Relaxed structures: Im-3 IrP3(110) on Pnma Sb2S3(100)

2 cells of IrP3(110) on 2 of Sb2S3(100), with [001] along [010]; the film is strained by −1.1% and −4.3% in the plane and +1.7% along its normal. The learned potential PET-MAD placed the film on the substrate, for up to three pairs of terminations. DFT then relaxed up to 6 Å on each side of the interface, with the rest of the substrate held and the rest of the film rigid, and the same atoms of each slab alone.

The interface (32 Ir, 96 P, 48 S and 32 Sb atoms), relaxed in r2SCAN+rVV10:
208
Lattice="7.6777 0 0 0 11.2201 0 0 0 60.48" pbc="T T F"
S 0.951 2.081 7.289
S 4.79 2.081 7.289
Sb 2.872 0.428 7.978
Sb 6.71 0.428 7.978
S 2.871 4.945 8.03
S 6.71 4.945 8.03
S 0.956 9.772 9.106
S 4.794 9.772 9.106
Sb 0.952 3.829 9.217
Sb 4.791 3.829 9.217
Sb 2.875 7.598 9.966
Sb 6.714 7.598 9.966
S 2.875 1.307 10.249
S 6.713 1.307 10.249
S 0.954 6.249 11.001
S 4.793 6.249 11.001
Sb 0.949 10.801 11.341
Sb 4.788 10.801 11.341
S 2.873 9.023 12.017
S 6.712 9.023 12.017
S 0.96 3.47 13.019
S 4.799 3.47 13.019
Sb 2.879 5.224 13.672
Sb 6.718 5.224 13.672
S 2.879 0.681 13.943
S 6.718 0.681 13.943
S 0.96 6.979 14.792
S 4.799 6.979 14.792
Sb 0.96 1.948 15.037
Sb 4.799 1.948 15.037
Sb 2.879 9.272 15.693
Sb 6.718 9.272 15.693
S 2.879 4.241 15.937
S 6.718 4.241 15.937
S 0.96 10.539 16.786
S 4.799 10.539 16.786
Sb 0.96 5.997 17.058
Sb 4.799 5.997 17.058
S 2.879 7.751 17.71
S 6.718 7.751 17.71
S 0.96 2.14 18.741
S 4.799 2.14 18.741
Sb 2.879 0.387 19.393
Sb 6.718 0.387 19.393
S 2.879 4.929 19.665
S 6.718 4.929 19.665
S 0.96 9.851 20.514
S 4.799 9.851 20.514
Sb 0.96 3.662 20.758
Sb 4.799 3.662 20.758
Sb 2.879 7.558 21.414
Sb 6.718 7.558 21.414
S 2.879 1.369 21.659
S 6.718 1.369 21.659
S 0.96 6.291 22.508
S 4.799 6.291 22.508
Sb 0.96 10.834 22.779
Sb 4.799 10.834 22.779
S 2.879 9.08 23.432
S 6.718 9.08 23.432
S 4.902 3.402 24.261
S 1.068 3.654 24.479
Sb 6.665 4.931 25.098
S 2.885 0.656 25.276
S 6.825 0.631 25.394
Sb 2.77 5.716 25.462
Sb 4.705 2.022 26.33
Sb 0.981 2.045 26.494
S 0.953 7.087 26.618
S 4.389 7.53 26.851
S 6.763 3.807 27.293
Sb 6.765 10.025 27.316
S 3.043 4.132 27.354
Sb 2.662 9.152 27.474
S 4.749 10.902 28.419
S 0.312 0.257 28.869
Sb 4.539 5.673 28.888
Sb 0.36 5.908 28.879
S 6.608 8.075 29.536
S 2.572 8.338 29.903
Ir 6.129 0.138 30.451
Ir 2.449 6.038 30.471
P 6.939 9.387 31.145
P 3.196 3.932 31.202
P 5.318 4.26 31.283
P 1.55 9.622 31.277
P 4.181 0.342 31.668
P 0.448 5.966 31.715
P 7.039 1.028 32.355
P 1.588 0.968 32.457
P 5.386 6.476 32.504
P 3.216 6.663 32.564
Ir 6.236 3.079 33.227
P 0.469 4.362 33.195
P 4.259 9.986 33.209
P 4.311 1.852 33.294
Ir 2.359 3.067 33.258
P 0.438 7.475 33.348
Ir 2.352 8.696 33.331
Ir 6.176 8.666 33.251
P 1.504 10.684 34.147
P 6.987 10.666 34.084
P 3.175 5.029 34.152
P 5.369 5.012 34.188
P 4.271 0.322 34.883
P 0.433 5.913 34.895
P 1.589 2.3 35.336
P 6.98 2.296 35.317
P 5.425 7.906 35.346
P 3.141 7.904 35.366
Ir 2.358 0.265 36.174
Ir 6.195 0.261 36.153
Ir 2.357 5.861 36.175
Ir 6.199 5.861 36.184
P 1.586 3.831 36.97
P 6.965 3.819 36.964
P 3.127 9.429 36.964
P 5.425 9.441 36.97
P 0.439 0.215 37.438
P 4.278 5.825 37.438
P 3.191 1.061 38.21
P 5.368 1.067 38.21
P 1.53 6.677 38.21
P 7.03 6.671 38.21
Ir 2.353 3.059 39.048
Ir 6.194 3.059 39.047
P 4.271 4.298 39.015
Ir 2.356 8.669 39.047
Ir 6.192 8.669 39.048
P 0.432 9.909 39.015
P 0.44 1.819 39.082
P 4.279 7.429 39.082
P 1.52 5.059 39.888
P 7.019 5.055 39.884
P 3.18 10.665 39.884
P 5.359 10.669 39.888
P 0.438 0.29 40.655
P 4.277 5.9 40.655
P 3.127 2.287 41.125
P 5.424 2.297 41.128
P 1.585 7.908 41.128
P 6.965 7.897 41.125
Ir 2.357 0.252 41.932
Ir 6.195 0.255 41.929
Ir 2.357 5.865 41.929
Ir 6.195 5.862 41.932
P 3.127 3.819 42.729
P 5.425 3.831 42.736
P 1.586 9.441 42.736
P 6.965 9.429 42.729
P 4.278 0.215 43.204
P 0.439 5.825 43.204
P 1.53 1.067 43.975
P 7.03 1.061 43.976
P 3.191 6.671 43.976
P 5.368 6.677 43.975
P 4.279 1.819 44.848
Ir 2.356 3.059 44.812
Ir 6.192 3.059 44.813
P 0.432 4.298 44.78
P 0.44 7.429 44.848
Ir 2.353 8.669 44.813
Ir 6.194 8.669 44.812
P 4.271 9.909 44.78
P 3.18 5.055 45.65
P 7.019 10.665 45.65
P 5.359 5.059 45.654
P 1.52 10.669 45.654
P 4.277 0.29 46.421
P 0.438 5.9 46.421
P 1.585 2.297 46.893
P 6.965 2.287 46.891
P 3.127 7.897 46.891
P 5.424 7.908 46.893
Ir 2.357 0.255 47.694
Ir 6.195 0.252 47.697
Ir 2.357 5.862 47.697
Ir 6.195 5.865 47.694
P 1.586 3.825 48.526
P 6.97 3.819 48.516
P 3.131 9.429 48.516
P 5.425 9.435 48.526
P 0.439 0.194 48.991
P 4.278 5.804 48.991
P 3.165 1.087 49.731
P 5.351 1.095 49.663
P 1.512 6.705 49.663
P 7.004 6.697 49.731
P 4.3 4.238 50.534
P 0.461 9.848 50.534
Ir 6.218 3.011 50.57
Ir 2.358 3.059 50.614
Ir 2.379 8.621 50.57
Ir 6.197 8.67 50.614
P 0.452 1.745 50.683
P 4.291 7.355 50.683
P 7.067 5.021 51.373
P 1.579 5.276 51.376
P 3.228 10.632 51.373
P 5.418 10.886 51.376
P 0.41 0.126 52.239
P 4.249 5.736 52.239
P 5.351 1.824 52.568
P 3.224 2.226 52.644
P 1.512 7.434 52.568
P 7.063 7.836 52.644
Ir 2.421 0.244 53.206
Ir 6.26 5.854 53.206

The strained slab of Im-3 IrP3(110) alone (32 Ir and 96 P atoms), relaxed in r2SCAN+rVV10:
128
Lattice="7.6777 0 0 0 11.2201 0 0 0 35.84" pbc="T T F"
Ir 2.555 5.608 6.647
Ir 6.14 0.621 6.693
P 5.502 3.032 6.952
P 3.26 3.546 7.036
P 7.034 9.745 7.201
P 1.517 9.94 7.29
P 0.495 5.883 7.506
P 4.21 0.38 7.699
P 5.466 6.574 8.411
P 3.273 6.652 8.426
P 1.575 0.83 8.493
P 7.09 1.039 8.608
P 0.455 4.326 9.119
Ir 2.378 3.003 9.223
P 0.484 7.418 9.203
Ir 2.385 8.695 9.243
Ir 6.211 8.661 9.208
P 4.309 9.96 9.204
Ir 6.248 3.03 9.318
P 4.305 1.831 9.386
P 3.184 5.014 10.074
P 5.383 5.047 10.069
P 1.534 10.605 10.191
P 7.023 10.604 10.15
P 0.464 5.896 10.817
P 4.296 0.263 10.905
P 1.602 2.279 11.325
P 3.166 7.878 11.299
P 5.449 7.889 11.296
P 7.008 2.277 11.362
Ir 2.384 5.84 12.132
Ir 6.226 5.846 12.136
Ir 2.383 0.229 12.179
Ir 6.22 0.225 12.174
P 6.99 3.795 12.946
P 3.152 9.405 12.946
P 1.612 3.807 12.953
P 5.45 9.417 12.953
P 0.464 0.19 13.421
P 4.303 5.8 13.421
P 3.216 1.037 14.192
P 5.394 1.042 14.192
P 7.055 6.647 14.192
P 1.555 6.652 14.192
Ir 2.379 3.035 15.03
Ir 6.22 3.034 15.029
P 4.296 4.274 14.997
Ir 2.381 8.645 15.029
Ir 6.218 8.645 15.03
P 0.457 9.884 14.997
P 0.465 1.795 15.065
P 4.304 7.405 15.065
P 1.545 5.034 15.871
P 7.044 5.03 15.867
P 3.205 10.64 15.867
P 5.384 10.644 15.871
P 0.464 0.266 16.638
P 4.302 5.876 16.638
P 3.152 2.262 17.108
P 5.449 2.273 17.11
P 1.61 7.883 17.11
P 6.99 7.872 17.108
Ir 2.382 0.228 17.914
Ir 6.221 0.23 17.911
Ir 2.382 5.84 17.911
Ir 6.22 5.838 17.914
P 3.152 3.795 18.712
P 5.45 3.807 18.718
P 1.612 9.417 18.718
P 6.99 9.405 18.712
P 4.303 0.19 19.186
P 0.464 5.8 19.186
P 1.555 1.042 19.958
P 7.055 1.037 19.958
P 3.216 6.647 19.958
P 5.394 6.652 19.958
P 4.304 1.795 20.83
Ir 2.381 3.034 20.795
Ir 6.218 3.035 20.796
P 0.457 4.274 20.763
P 0.465 7.405 20.83
Ir 2.379 8.645 20.796
Ir 6.22 8.645 20.795
P 4.296 9.884 20.763
P 3.205 5.03 21.633
P 5.384 5.034 21.636
P 1.545 10.644 21.636
P 7.044 10.64 21.633
P 4.302 0.266 22.403
P 0.464 5.876 22.403
P 1.61 2.273 22.876
P 6.99 2.262 22.873
P 3.152 7.872 22.873
P 5.449 7.883 22.876
Ir 2.382 0.23 23.677
Ir 6.22 0.228 23.68
Ir 2.382 5.838 23.68
Ir 6.221 5.84 23.677
P 1.611 3.8 24.509
P 6.995 3.794 24.498
P 3.157 9.404 24.498
P 5.45 9.41 24.509
P 0.464 0.169 24.973
P 4.303 5.779 24.973
P 5.376 1.07 25.646
P 1.537 6.68 25.646
P 3.19 1.063 25.713
P 7.029 6.673 25.713
P 4.325 4.214 26.517
P 0.486 9.824 26.517
Ir 2.383 3.035 26.597
Ir 6.243 2.987 26.553
Ir 2.404 8.597 26.553
Ir 6.222 8.645 26.597
P 0.477 1.72 26.666
P 4.316 7.33 26.666
P 7.092 4.997 27.355
P 1.604 5.251 27.358
P 3.253 10.607 27.355
P 5.443 10.861 27.358
P 0.435 0.102 28.221
P 4.274 5.712 28.221
P 5.376 1.8 28.551
P 3.249 2.201 28.627
P 1.537 7.41 28.551
P 7.088 7.811 28.627
Ir 2.446 0.22 29.189
Ir 6.285 5.83 29.189
